Relaxed crystal structures

ScW2N5 (R32), relaxed in r2SCAN:
{"group": "R32", "cell": {"a": 5.799, "c": 13.327}, "sites": [["Sc", "3a", 0, 0, 0], ["W", "6c", 0, 0, 0.288], ["N", "6c", 0, 0, 0.158], ["N", "9d", 0.6215, 0, 0]]}

ScW2N5 (Cmcm), relaxed in r2SCAN:
{"group": "Cmcm", "cell": {"a": 3.786, "b": 10.235, "c": 10.313}, "sites": [["Sc", "4c", 0, 0.2103, 0.25], ["W", "8f", 0, 0.1255, 0.5679], ["N", "4c", 0, 0.7986, 0.25], ["N", "8f", 0, 0.0452, 0.1164], ["N", "8f", 0, 0.3173, 0.06]]}

ScW2N5 (C2/c), relaxed in r2SCAN:
{"group": "C2/c", "cell": {"a": 10.203, "b": 5.382, "c": 7.369, "beta": 109.56}, "sites": [["Sc", "4a", 0, 0, 0], ["W", "8f", 0.1375, 0.5332, 0.2025], ["N", "4e", 0, 0.7685, 0.25], ["N", "8f", 0.1951, 0.8144, 0.6709], ["N", "8f", 0.4058, 0.8528, 0.0471]]}

ScW2N5 (P-3), relaxed in r2SCAN:
{"group": "P-3", "cell": {"a": 5.077, "c": 31.339}, "sites": [["Sc", "2d", "1/3", "2/3", 0], ["Sc", "2d", "1/3", "2/3", 0.1712], ["Sc", "2d", "1/3", "2/3", 0.8288], ["W", "6g", 0.672, 0, 0.0851], ["W", "6g", 0.3292, -0.0002, 0.2572], ["N", "6g", 0.3405, 0, 0.0446], ["N", "6g", 0.341, 0, 0.1254], ["N", "6g", 0.6593, 0, 0.2146], ["N", "6g", 0.6634, 0.0002, 0.2916], ["N", "2d", "1/3", "2/3", 0.3863], ["N", "2d", "1/3", "2/3", 0.4212], ["N", "2c", 0, 0, 0.4826]]}

ScW2N5 (P-3), relaxed in r2SCAN:
{"group": "P-3", "cell": {"a": 5.058, "c": 53.693}, "sites": [["Sc", "2d", "1/3", "2/3", 0], ["Sc", "2d", "1/3", "2/3", 0.0997], ["Sc", "2d", "1/3", "2/3", 0.9003], ["Sc", "2d", "1/3", "2/3", 0.1993], ["Sc", "2d", "1/3", "2/3", 0.8007], ["W", "6g", 0.6716, 0, 0.0498], ["W", "6g", 0.3284, 0, 0.1495], ["W", "6g", 0.6664, 0, 0.2492], ["W", "2c", 0, 0, 0.2935], ["N", "6g", 0.3402, 0, 0.0261], ["N", "6g", 0.3402, 0, 0.0736], ["N", "6g", 0.6598, 0, 0.1257], ["N", "6g", 0.6597, 0, 0.1732], ["N", "6g", 0.3362, 0, 0.2253], ["N", "6g", 0.3306, 0, 0.2727], ["N", "2c", 0, 0, 0.3246], ["N", "2d", "1/3", "2/3", 0.3489], ["N", "2d", "1/3", "2/3", 0.3693], ["N", "2c", 0, 0, 0.4054], ["N", "2c", 0, 0, 0.4258], ["N", "2d", "2/3", "1/3", 0.4617], ["N", "2d", "2/3", "1/3", 0.482]]}

Sc2W3N6 (P63/mmc), relaxed in r2SCAN:
{"group": "P6_3/mmc", "cell": {"a": 2.984, "c": 31.438}, "sites": [["W", "2d", "2/3", "1/3", 0.25], ["N", "4f", "1/3", "2/3", 0.2089], ["Sc", "4e", 0, 0, 0.163], ["N", "4f", "2/3", "1/3", 0.1234], ["W", "4f", "1/3", "2/3", 0.0794], ["N", "4f", "2/3", "1/3", 0.0451]]}

ScW2N5 (P-3), relaxed in r2SCAN:
{"group": "P-3", "cell": {"a": 5.139, "c": 31.637}, "sites": [["Sc", "2d", "1/3", "2/3", 0], ["Sc", "2d", "1/3", "2/3", 0.1683], ["Sc", "2d", "1/3", "2/3", 0.8318], ["W", "6g", 0.6723, 0, 0.0839], ["W", "6g", 0.3148, 0.0008, 0.2517], ["N", "6g", 0.3417, 0, 0.044], ["N", "6g", 0.3417, 0, 0.1238], ["N", "6g", 0.6659, 0.0002, 0.2111], ["N", "2c", 0, 0, 0.2885], ["N", "2d", "1/3", "2/3", 0.2804], ["N", "2d", "2/3", "1/3", 0.2809], ["N", "2d", "1/3", "2/3", 0.3897], ["N", "2d", "1/3", "2/3", 0.4242], ["N", "2c", 0, 0, 0.4827]]}

ScW2N5 (P-1), relaxed in r2SCAN:
{"group": "P-1", "cell": {"a": 5.071, "b": 5.067, "c": 28.804, "alpha": 94.08, "beta": 89.88, "gamma": 120}, "sites": [["Sc", "2i", 0.3333, 0.6666, 0], ["Sc", "2i", 0.3827, 0.7695, 0.1864], ["Sc", "2i", 0.7123, 0.4296, 0.1867], ["W", "2i", 0.6956, 0.0495, 0.093], ["W", "2i", 0.0235, 0.7211, 0.0931], ["W", "2i", 0.3518, 0.3778, 0.0931], ["W", "2i", 0.3725, 0.1438, 0.2792], ["W", "2i", 0.0775, 0.4926, 0.2789], ["W", "2i", 0.7289, 0.8025, 0.2811], ["N", "2i", 0.3527, 0.0259, 0.0487], ["N", "2i", 0.0123, 0.3662, 0.0487], ["N", "2i", 0.672, 0.6856, 0.0488], ["N", "2i", 0.3756, 0.0731, 0.1371], ["N", "2i", 0.0348, 0.4138, 0.1374], ["N", "2i", 0.6943, 0.7321, 0.1374], ["N", "2i", 0.7109, 0.1257, 0.2383], ["N", "2i", 0.0536, 0.7876, 0.2327], ["N", "2i", 0.3869, 0.4593, 0.2329], ["N", "2i", 0.7417, 0.0517, 0.3464], ["N", "2i", 0.0829, 0.8267, 0.3188], ["N", "2i", 0.3902, 0.4831, 0.3189], ["N", "2i", -0.2502, 0.1463, 0.3825], ["N", "2i", 0.0867, 0.8564, 0.4475], ["N", "2i", 0.2161, 0.7531, 0.4595]]}

ScW2N5 (Cm), relaxed in r2SCAN:
{"group": "Cm", "cell": {"a": 5.071, "b": 8.776, "c": 50.108, "beta": 88.86}, "sites": [["Sc", "4b", 0.5, 0.1667, 0], ["Sc", "4b", 0.479, 0.1667, 0.1067], ["Sc", "4b", 0.458, 0.1667, 0.2134], ["Sc", "4b", 0.5211, 0.1667, 0.8933], ["Sc", "4b", 0.5416, 0.1649, 0.7865], ["W", "2a", 0.3178, 0, 0.0535], ["W", "4b", 0.3254, 0.3359, 0.0535], ["W", "2a", 0.6401, 0, 0.1601], ["W", "4b", 0.1326, 0.1641, 0.1601], ["W", "2a", 0.2744, 0, 0.2667], ["W", "4b", 0.2842, 0.3366, 0.2667], ["W", "4b", 0.4364, 0.1668, 0.324], ["W", "2a", 0.6821, 0, 0.9468], ["W", "4b", 0.1746, 0.1641, 0.9468], ["W", "2a", 0.3596, 0, 0.8401], ["W", "4b", 0.3674, 0.3358, 0.8401], ["W", "2a", 0.7467, 0, 0.7322], ["W", "4b", 0.2217, 0.174, 0.7335], ["N", "2a", 0.654, 0, 0.028], ["N", "4b", 0.1648, 0.1702, 0.028], ["N", "2a", 0.6442, 0, 0.0789], ["N", "4b", 0.1547, 0.1701, 0.0789], ["N", "2a", 0.3139, 0, 0.1347], ["N", "4b", 0.3032, 0.3298, 0.1347], ["N", "2a", 0.3038, 0, 0.1856], ["N", "4b", 0.2933, 0.3298, 0.1856], ["N", "2a", 0.612, 0, 0.2414], ["N", "4b", 0.1228, 0.1702, 0.2414], ["N", "2a", 0.5899, 0, 0.2924], ["N", "4b", 0.1188, 0.1763, 0.2924], ["N", "2a", 0.2858, 0, 0.3403], ["N", "4b", 0.2568, 0.3238, 0.3404], ["N", "2a", 0.3457, 0, 0.9722], ["N", "4b", 0.3353, 0.3299, 0.9722], ["N", "2a", 0.356, 0, 0.9214], ["N", "4b", 0.3452, 0.3297, 0.9214], ["N", "2a", 0.6862, 0, 0.8655], ["N", "4b", 0.1966, 0.1701, 0.8655], ["N", "2a", 0.6959, 0, 0.8148], ["N", "4b", 0.2067, 0.1705, 0.8147], ["N", "2a", 0.3978, 0, 0.7567], ["N", "4b", 0.3851, 0.3311, 0.7599], ["N", "4b", 0.4096, 0.3251, 0.7107], ["N", "2a", 0.5346, 0, 0.6949], ["N", "2a", 0.462, 0, 0.6742], ["N", "4b", 0.9963, 0.0623, 0.4016], ["N", "4b", 0.4875, 0.0623, 0.4578], ["N", "4b", 0.9785, 0.0623, 0.5142], ["N", "4b", 0.4696, 0.0623, 0.5705], ["N", "4b", 0.9602, 0.0623, 0.6265]]}

ScW2N5 (C2/c), relaxed in r2SCAN:
{"group": "C2/c", "cell": {"a": 3.798, "b": 10.23, "c": 10.295, "beta": 90.32}, "sites": [["Sc", "4e", 0, 0.2101, 0.25], ["W", "8f", 0.0172, 0.1255, 0.5679], ["N", "4e", 0, 0.7985, 0.25], ["N", "8f", 0.0233, 0.0454, 0.1163], ["N", "8f", 0.0007, 0.3176, 0.0599]]}

ScW2N5 (P-1), relaxed in r2SCAN:
{"group": "P-1", "cell": {"a": 5.059, "b": 5.058, "c": 48.791, "alpha": 88.25, "beta": 91.92, "gamma": 120.07}, "sites": [["Sc", "2i", 0.3334, 0.6665, 0], ["Sc", "2i", 0.3592, 0.6471, 0.1098], ["Sc", "2i", 0.6924, 0.3141, 0.1098], ["Sc", "2i", 0.3845, 0.6269, 0.2195], ["Sc", "2i", 0.7187, 0.2956, 0.2195], ["W", "2i", 0.6844, -0.0098, 0.0549], ["W", "2i", 0.0128, 0.6618, 0.0549], ["W", "2i", 0.3412, 0.3186, 0.0549], ["W", "2i", 0.3672, -0.029, 0.1646], ["W", "2i", 0.0387, 0.2994, 0.1646], ["W", "2i", 0.7104, 0.6427, 0.1646], ["W", "2i", 0.7269, -0.0486, 0.2745], ["W", "2i", 0.065, 0.6217, 0.2743], ["W", "2i", 0.3973, 0.2834, 0.2745], ["W", "2i", 0.0291, -0.0462, 0.3251], ["N", "2i", 0.3468, -0.0052, 0.0287], ["N", "2i", 0.0066, 0.335, 0.0287], ["N", "2i", 0.6665, 0.6547, 0.0287], ["N", "2i", 0.3591, -0.0144, 0.081], ["N", "2i", 0.0189, 0.3258, 0.081], ["N", "2i", 0.6788, 0.6455, 0.081], ["N", "2i", 0.6925, -0.0243, 0.1385], ["N", "2i", 0.0327, 0.6355, 0.1385], ["N", "2i", 0.3727, 0.3157, 0.1385], ["N", "2i", 0.7046, -0.0336, 0.1908], ["N", "2i", 0.045, 0.6261, 0.1908], ["N", "2i", 0.3852, 0.3066, 0.1908], ["N", "2i", 0.3928, -0.0436, 0.248], ["N", "2i", 0.0582, 0.2939, 0.2483], ["N", "2i", 0.7211, 0.6194, 0.2482], ["N", "2i", 0.3909, -0.0548, 0.2998], ["N", "2i", 0.0694, 0.2835, 0.3005], ["N", "2i", 0.7458, 0.6221, 0.3001], ["N", "2i", 0.8276, 0.9065, 0.3537], ["N", "2i", 0.4229, 0.1976, 0.3545], ["N", "2i", 0.5875, 0.2843, 0.3717], ["N", "2i", 0.2439, 0.7341, 0.4209], ["N", "2i", 0.2578, 0.5663, 0.4083], ["N", "2i", 0.5966, 0.3981, 0.469], ["N", "2i", 0.7203, 0.2793, 0.4751]]}

Sc2W3N6 (Cm), relaxed in r2SCAN:
{"group": "Cm", "cell": {"a": 5.179, "b": 9.055, "c": 5.436, "beta": 107.65}, "sites": [["Sc", "4b", 0, 0.333, 0], ["W", "2a", 0.4667, 0, 0.503], ["W", "4b", 0.0187, 0.1441, 0.5029], ["N", "2a", 0.7493, 0, 0.2638], ["N", "4b", 0.2623, 0.1726, 0.2732], ["N", "2a", 0.2467, 0, 0.7788], ["N", "4b", 0.7331, 0.172, 0.7229]]}

ScW2N5 (P21/c), relaxed in r2SCAN:
{"group": "P2_1/c", "cell": {"a": 5.457, "b": 10.189, "c": 7.925, "beta": 110.77}, "sites": [["Sc", "4e", 0.2199, 0.059, 0.1833], ["W", "4e", 0.0965, 0.749, 0.1184], ["W", "4e", 0.2513, 0.0621, 0.6881], ["N", "4e", 0.0428, 0.7403, 0.3816], ["N", "4e", 0.1035, 0.089, 0.8865], ["N", "4e", 0.1336, 0.0896, 0.4247], ["N", "4e", 0.3812, 0.6048, 0.2223], ["N", "4e", 0.4311, 0.639, 0.7222]]}
